Relaxed surfaces of GeAsZr2S4 (P-3m1)

Miller indices refer to the conventional cell with roughly a = 3.7 Å, c = 34.9 Å. A slab's termination, or an adsorbate's site, needn't be the most stable one. Unless it was free, the lattice is the bulk crystal's, which may come from another functional.

A (0001) slab (2 As, 2 Ge, 8 S and 4 Zr atoms), relaxed in r2SCAN:
16
Lattice="3.7145 0 0 -1.8573 3.2169 0 0 0 44.2694" pbc="T T F"
S 0 2.145 7.5
Zr 0 0 8.924
S 1.857 1.072 10.349
S 0 2.145 13.585
Zr 0 0 15.01
S 1.857 1.072 16.438
As 0 2.145 19.779
Ge 0 0 20.915
Ge 0 0 23.354
As 1.857 1.072 24.491
S 0 2.145 27.831
Zr 0 0 29.26
S 1.857 1.072 30.684
S 0 2.145 33.92
Zr 0 0 35.345
S 1.857 1.072 36.77
